Relaxed surfaces of SrCd3O4 (C2/m)

Miller indices refer to the conventional cell with roughly a = 11.3 Å, b = 3.4 Å, c = 5.9 Å, beta = 100.0°. A slab's termination, or an adsorbate's site, needn't be the most stable one. Unless it was free, the lattice is the bulk crystal's, which may come from another functional.

A (31-1) slab (15 Cd, 20 O and 5 Sr atoms), relaxed in r2SCAN:
40
Lattice="6.82 0 0 -3.3907 6.7986 0 0 0 25.1699" pbc="T T F"
Sr -1.661 5.061 7.572
O 3.207 6.731 7.681
O 3.475 3.316 7.83
O 0.217 3.388 7.781
O 3.303 0.128 7.874
Cd 5.07 1.609 7.854
Cd 1.778 1.795 7.874
Cd 1.742 5.054 7.872
O 5.114 1.766 10.131
O -1.636 5.038 10.136
Cd 0.018 3.437 10.181
Cd 3.428 3.393 10.189
O 1.637 5.082 10.201
Sr -3.374 6.778 10.169
Cd -0.009 6.789 10.184
O 1.741 1.766 10.259
O 3.366 3.509 12.509
O -0.059 6.783 12.529
Cd 1.692 1.728 12.585
Sr 5.102 1.728 12.585
O 0.052 3.473 12.641
Cd -1.684 5.146 12.57
Cd 1.677 5.109 12.6
O 3.448 6.746 12.661
O 1.643 1.69 14.91
Cd 3.366 0.019 14.989
Cd 6.776 0.064 14.981
O 5.09 1.691 15.039
Cd 0.002 3.466 14.986
Sr 3.367 3.477 15.001
O -1.644 5.174 14.969
O 1.629 5.217 15.034
O 6.729 0.141 17.34
Cd 1.606 1.661 17.295
Cd 5.134 1.847 17.316
O 0.081 3.329 17.296
Cd -1.749 5.201 17.298
O 3.167 0.069 17.389
O 3.606 3.525 17.489
Sr 1.654 5.194 17.598

A (101) slab (15 Cd, 20 O and 5 Sr atoms), relaxed in r2SCAN:
40
Lattice="3.423 0 0 0 13.5059 0 0 0 25.1703" pbc="T T F"
Sr 1.712 11.858 7.675
O 0 0.191 7.767
Cd 1.712 1.801 7.847
O 0 3.476 7.825
Cd 1.712 5.084 7.81
O 0 6.742 7.752
Cd 1.712 8.424 7.821
O 0 10.011 7.771
Cd 0 0.053 10.121
O 1.712 1.738 10.131
O 1.712 11.892 10.109
Cd 0 3.429 10.172
O 1.712 4.983 10.236
Sr 0 6.766 10.233
O 1.712 8.563 10.209
Cd 0 10.167 10.156
O 0 10.168 12.463
Cd 1.712 11.873 12.468
O 0 13.441 12.509
Sr 1.712 1.742 12.585
Cd 1.712 8.495 12.585
O 0 3.549 12.661
Cd 1.712 5.117 12.702
O 0 6.822 12.707
Sr 0 10.224 14.937
O 1.712 12.008 14.935
Cd 0 0.056 14.999
O 1.712 1.747 15.039
Cd 0 3.432 15.05
Cd 0 6.823 15.014
O 1.712 8.428 14.962
O 1.712 5.098 15.062
O 0 0.008 17.345
Cd 1.712 1.683 17.323
Cd 1.712 8.567 17.349
O 0 3.294 17.403
O 0 6.98 17.399
O 0 10.248 17.418
Cd 1.712 11.907 17.36
Sr 1.712 5.132 17.495

A (201) slab (18 Cd, 24 O and 6 Sr atoms), relaxed in r2SCAN with the first 18 atoms held:
48
Lattice="6.8461 0 0 1.7115 8.7891 0 0 0 26.514" pbc="T T F"
O 3.423 5.314 11.405
O 6.846 5.314 11.405
Cd 1.712 3.648 11.848
Cd 5.135 3.648 11.848
O 3.423 2.119 12.248
O 6.846 2.119 12.248
Sr 1.712 0.392 12.743
Sr 5.135 0.392 12.743
O 1.712 7.453 13.237
O 5.135 7.453 13.237
Cd 3.423 5.924 13.637
Cd 6.846 5.924 13.637
O 1.712 4.259 14.081
O 5.135 4.259 14.081
Cd 3.423 2.687 14.595
Cd 6.846 2.687 14.595
O 1.712 1.115 15.109
O 5.135 1.115 15.109
O 6.846 0.281 7.803
Cd 3.321 7.749 8.243
Cd 6.948 7.747 8.244
O 5.135 6.471 8.472
O 1.706 6.167 8.727
Sr 3.442 4.549 9.017
Sr 6.837 4.521 9.026
O 1.739 2.91 9.593
O 5.112 2.884 9.609
Cd 6.852 1.355 9.775
Cd 3.421 1.406 10.049
O 3.511 8.512 10.386
O 6.764 8.502 10.391
Cd 1.71 6.862 10.935
Cd 5.136 6.894 10.914
Cd 1.712 8.234 15.512
Cd 5.138 8.234 15.534
O 3.433 6.715 15.941
O 6.835 6.7 15.953
Sr 5.125 4.974 16.435
Sr 1.721 5.014 16.683
O 6.828 3.316 16.839
O 3.433 3.153 16.943
Cd 1.673 1.818 17.261
Cd 5.166 1.799 17.278
O 6.853 0.404 17.699
O 5.15 8.663 17.896
Cd 3.315 7.624 18.262
Cd 6.977 7.607 18.26
O 1.73 6.355 18.732
